Relaxed structures: P63/mmc Zr(10-10) on Fm-3m SrO(100)

5 cells of Zr(10-10) on 6 of SrO(100), with [2-423] along [01-3]; the film is strained by +0.6% and −5.0% in the plane and +2.1% along its normal. The learned potential PET-MAD placed the film on the substrate, for up to three pairs of terminations. DFT then relaxed up to 6 Å on each side of the interface, with the rest of the substrate held and the rest of the film rigid, and the same atoms of each slab alone.

The interface (O42Sr42Zr50), relaxed in r2SCAN+rVV10:
134
Lattice="3.6408 7.2816 0 -7.2816 7.2816 0 0 0 44.8" pbc="T T F"
Sr 0 0 7.177
Sr -3.641 3.641 7.177
Sr 0 3.641 7.177
O -1.821 5.457 7.248
O 1.819 5.457 7.248
Sr -3.641 7.282 7.177
Sr 0 7.282 7.177
O -5.462 9.098 7.248
O -1.821 9.098 7.248
O 1.819 9.098 7.248
Sr -3.641 10.922 7.177
O -1.821 12.738 7.248
O -0.001 0.001 9.729
Sr -1.82 1.822 9.727
O -3.642 3.642 9.729
O -0.001 3.642 9.729
Sr -5.461 5.463 9.727
Sr -1.82 5.463 9.727
Sr 1.821 5.463 9.727
O -3.642 7.283 9.729
O -0.001 7.283 9.729
Sr -5.461 9.104 9.727
Sr -1.82 9.104 9.727
O -3.642 10.924 9.729
Sr 0 0 12.309
O -1.82 1.82 12.309
Sr -3.641 3.641 12.309
Sr 0 3.641 12.309
O -5.461 5.461 12.309
O -1.82 5.461 12.309
O 1.82 5.461 12.309
Sr -3.641 7.282 12.309
Sr 0 7.282 12.309
O -5.461 9.102 12.309
O -1.82 9.102 12.309
Sr -3.641 10.922 12.309
O 0 0 14.883
Sr -1.82 1.82 14.883
O -3.641 3.641 14.883
O 0 3.641 14.883
Sr -5.461 5.461 14.883
Sr -1.82 5.461 14.883
Sr 1.82 5.461 14.883
O -3.641 7.282 14.883
O 0 7.282 14.883
Sr -5.461 9.102 14.883
Sr -1.82 9.102 14.883
O -3.641 10.922 14.883
Sr 0 0 17.458
O -1.82 1.82 17.458
Sr -3.641 3.641 17.458
Sr 0 3.641 17.458
O -5.461 5.461 17.458
O -1.82 5.461 17.458
O 1.82 5.461 17.458
Sr -3.641 7.282 17.458
Sr 0 7.282 17.458
O -5.461 9.102 17.458
O -1.82 9.102 17.458
Sr -3.641 10.922 17.458
Sr -5.434 5.434 20.025
Sr 1.804 5.484 19.954
O 0.001 7.281 20.037
Sr -5.487 9.129 20.026
Sr -1.803 9.079 19.954
O -3.64 10.922 19.977
Sr -1.788 1.809 20.076
O -3.588 3.643 20.07
O -0.051 3.638 20.07
Sr -1.851 5.472 20.076
O -7.205 7.303 20.068
O -3.716 7.26 20.068
O 1.863 5.495 22.273
O -1.86 9.068 22.274
Sr -3.639 10.922 22.468
Sr 0.018 3.904 22.712
Sr 0.002 7.281 22.679
Sr -3.648 7.452 22.672
Sr -0.014 10.657 22.713
Sr -3.631 14.391 22.671
O -1.619 1.765 22.885
O -2.017 5.516 22.885
O -5.468 9.308 22.912
O -1.81 12.537 22.911
Zr -1.224 1.617 25.026
Zr -2.411 5.662 25.025
Zr -5.426 9.712 25.011
Zr -1.85 12.133 25.01
Zr 0.003 7.282 25.857
Zr 2.645 5.743 26.118
Zr -2.638 8.818 26.116
Zr -0.242 4.268 26.396
Zr -5.459 7.282 26.412
Zr 0.249 10.293 26.397
Zr -3.637 10.92 28.047
Zr -1.61 6.569 28.126
Zr 1.617 7.991 28.125
Zr 0.765 2.172 28.155
Zr -4.4 5.107 28.155
Zr -1.817 3.639 29.13
Zr 1.066 5.133 29.089
Zr -1.06 9.426 29.09
Zr -4.019 8.044 29.16
Zr -3.257 13.797 29.16
Zr -0.722 1.456 30.989
Zr -2.906 5.825 30.989
Zr 0.007 7.281 30.989
Zr -5.09 10.194 30.989
Zr -2.178 11.65 30.989
Zr -0.358 4.368 31.991
Zr 2.555 5.824 31.991
Zr -5.455 7.281 31.991
Zr -2.542 8.737 31.991
Zr 0.37 10.193 31.991
Zr 0.727 2.183 33.819
Zr -4.371 5.095 33.819
Zr -1.458 6.551 33.819
Zr 1.455 8.008 33.819
Zr -3.642 10.92 33.819
Zr -1.821 3.639 34.826
Zr 1.091 5.095 34.826
Zr -4.006 8.008 34.826
Zr -1.093 9.464 34.826
Zr -3.278 13.833 34.826
Zr -0.734 1.448 36.631
Zr -2.919 5.817 36.631
Zr -0.006 7.273 36.631
Zr -5.103 10.185 36.631
Zr -2.19 11.642 36.631
Zr -0.368 4.36 37.63
Zr 2.544 5.816 37.63
Zr -5.466 7.273 37.63
Zr -2.553 8.729 37.63
Zr 0.36 10.185 37.63

The strained slab of P63/mmc Zr(10-10) alone (Zr50), relaxed in r2SCAN+rVV10:
50
Lattice="3.6408 7.2816 0 -7.2816 7.2816 0 0 0 25.6" pbc="T T F"
Zr -0.702 1.454 6.693
Zr -2.88 5.828 6.691
Zr 0.02 7.273 6.688
Zr -5.069 10.192 6.687
Zr -2.166 11.644 6.691
Zr -0.325 4.369 7.63
Zr 2.582 5.828 7.632
Zr -5.422 7.282 7.637
Zr -2.512 8.741 7.628
Zr 0.399 10.197 7.636
Zr 0.731 2.17 9.469
Zr -4.369 5.081 9.469
Zr -1.455 6.538 9.466
Zr 1.457 7.995 9.467
Zr -3.641 10.907 9.469
Zr -1.814 3.627 10.48
Zr 1.098 5.084 10.48
Zr -3.999 7.995 10.479
Zr -1.087 9.452 10.48
Zr -3.271 13.822 10.479
Zr -0.721 1.444 12.31
Zr -2.905 5.813 12.31
Zr 0.007 7.269 12.31
Zr -5.09 10.182 12.31
Zr -2.177 11.638 12.31
Zr -0.357 4.356 13.312
Zr 2.556 5.812 13.312
Zr -5.454 7.269 13.312
Zr -2.542 8.725 13.312
Zr 0.371 10.181 13.312
Zr 0.727 2.171 15.14
Zr -4.37 5.083 15.14
Zr -1.457 6.539 15.14
Zr 1.455 7.996 15.14
Zr -3.642 10.908 15.14
Zr -1.821 3.627 16.146
Zr 1.092 5.083 16.146
Zr -4.005 7.996 16.146
Zr -1.092 9.452 16.146
Zr -3.277 13.821 16.146
Zr -0.733 1.436 17.952
Zr -2.918 5.805 17.952
Zr -0.005 7.261 17.952
Zr -5.102 10.174 17.952
Zr -2.19 11.63 17.952
Zr -0.368 4.348 18.951
Zr 2.545 5.804 18.951
Zr -5.465 7.261 18.951
Zr -2.552 8.717 18.951
Zr 0.36 10.173 18.951
